Relaxed structures: Sc2NiIn2Sn4

Films of Sc2NiIn2Sn4 with (100) faces were cut to different thicknesses. Each has the bulk's composition, and bare surfaces. Indices refer to the conventional cell of the ordered crystal (Cmmm). The in-plane lattice was held at the bulk's, and all atoms relaxed.

Sc2NiIn2Sn4 (Cmmm), relaxed in r2SCAN+rVV10:
{"group": "Cmmm", "cell": {"a": 4.233, "b": 21.83, "c": 4.258}, "sites": [["In", "4j", 0, 0.073, 0.5], ["Ni", "2c", 0, 0.5, 0.5], ["Sc", "4i", 0, 0.183, 0], ["Sn", "4i", 0, 0.4278, 0], ["Sn", "4j", 0, 0.2977, 0.5]]}

The (100) surface of Sc2NiIn2Sn4 (Cmmm), 4.2 Å film, relaxed in r2SCAN:
18
Lattice="21.9696 0 0 0 4.2751 0 0 0 15.1135" pbc="T T F"
Sn 4.607 2.138 6.366
Sn 17.363 2.138 6.366
In 8.977 2.138 6.493
In 12.993 2.138 6.493
Sc 6.785 0 6.61
Sc 15.185 0 6.61
Sn 1.495 0 6.656
Sn 20.475 0 6.656
Ni 0 2.138 6.897
Ni 10.985 2.138 8.216
Sc 4.2 0 8.503
Sn 9.49 0 8.457
Sn 12.479 0 8.457
Sc 17.769 0 8.503
In 2.008 2.138 8.621
In 19.961 2.138 8.621
Sn 6.378 2.138 8.748
Sn 15.592 2.138 8.748

The (100) surface of Sc2NiIn2Sn4 (Cmmm), 4.2 Å film, relaxed in PBEsol:
18
Lattice="21.6588 0 0 0 4.2432 0 0 0 15.1135" pbc="T T F"
In 8.808 2.122 6.328
In 12.851 2.122 6.328
Sn 4.434 2.122 6.44
Sn 17.225 2.122 6.44
Sc 6.62 0 6.529
Sc 15.039 0 6.529
Sn 1.505 0 6.808
Sn 20.154 0 6.808
Ni 0 2.122 7.062
Ni 10.829 2.122 8.051
Sn 9.325 0 8.306
Sn 12.334 0 8.306
Sc 4.209 0 8.585
Sc 17.45 0 8.585
Sn 6.396 2.122 8.673
Sn 15.263 2.122 8.673
In 2.021 2.122 8.786
In 19.637 2.122 8.786

The (100) surface of Sc2NiIn2Sn4 (Cmmm), 6.3 Å film, relaxed in r2SCAN:
27
Lattice="21.9696 0 0 0 4.2751 0 0 0 17.227" pbc="T T F"
Sn 4.703 2.138 6.4
Sn 17.267 2.138 6.4
Sn 1.516 0 6.488
Sn 20.454 0 6.488
In 9.329 2.138 6.488
In 12.641 2.138 6.488
Sc 6.873 0 6.562
Sc 15.097 0 6.562
Ni 0 2.138 6.633
Sc 4.116 0 8.613
Sn 9.434 0 8.613
Sn 12.536 0 8.613
Sc 17.853 0 8.613
In 1.761 2.138 8.613
Sn 6.53 2.138 8.613
Ni 10.985 2.138 8.613
Sn 15.44 2.138 8.613
In 20.209 2.138 8.613
Ni 0 2.138 10.594
Sn 1.516 0 10.739
Sc 6.873 0 10.665
Sc 15.097 0 10.665
Sn 20.454 0 10.739
In 9.329 2.138 10.739
In 12.641 2.138 10.739
Sn 4.703 2.138 10.827
Sn 17.267 2.138 10.827

The (100) surface of Sc2NiIn2Sn4 (Cmmm), 6.3 Å film, relaxed in PBEsol:
27
Lattice="21.6588 0 0 0 4.2432 0 0 0 17.227" pbc="T T F"
Sn 4.549 2.122 6.409
Sn 17.109 2.122 6.409
Sn 1.53 0 6.468
Sn 20.129 0 6.468
In 9.162 2.122 6.496
In 12.497 2.122 6.496
Sc 6.737 0 6.583
Sc 14.922 0 6.583
Ni 0 2.122 6.605
Sc 4.034 0 8.613
Sn 9.276 0 8.613
Sn 12.383 0 8.613
Sc 17.625 0 8.613
In 1.712 2.122 8.613
Sn 6.407 2.122 8.613
Ni 10.829 2.122 8.613
Sn 15.251 2.122 8.613
In 19.947 2.122 8.613
Sc 6.737 0 10.644
Sc 14.922 0 10.644
Ni 0 2.122 10.622
In 9.162 2.122 10.731
In 12.497 2.122 10.731
Sn 1.53 0 10.759
Sn 20.129 0 10.759
Sn 4.549 2.122 10.818
Sn 17.109 2.122 10.818

The (100) surface of Sc2NiIn2Sn4 (Cmmm), 8.5 Å film, relaxed in r2SCAN+rVV10:
36
Lattice="21.8333 0 0 0 4.2579 0 0 0 19.3405" pbc="T T F"
Sn 1.484 0 6.435
Sn 20.349 0 6.435
Sn 4.826 2.129 6.413
In 9.341 2.129 6.356
In 12.492 2.129 6.356
Sn 17.007 2.129 6.413
Sc 6.942 0 6.607
Sc 14.891 0 6.607
Ni 0 2.129 6.594
Sc 4.029 0 8.457
Sn 9.383 0 8.541
Sn 12.451 0 8.541
Sc 17.804 0 8.457
In 1.622 2.129 8.615
Ni 10.917 2.129 8.577
In 20.212 2.129 8.615
Sn 6.571 2.129 8.726
Sn 15.262 2.129 8.726
Sn 4.345 2.129 10.614
Sn 17.488 2.129 10.614
In 9.295 2.129 10.725
In 12.538 2.129 10.725
Sn 1.534 0 10.8
Sn 20.299 0 10.8
Ni 0 2.129 10.764
Sc 6.887 0 10.884
Sc 14.946 0 10.884
Sc 3.975 0 12.733
Sc 17.858 0 12.733
Ni 10.917 2.129 12.746
Sn 9.433 0 12.906
Sn 12.401 0 12.906
Sn 6.091 2.129 12.927
Sn 15.743 2.129 12.927
In 1.575 2.129 12.984
In 20.258 2.129 12.984
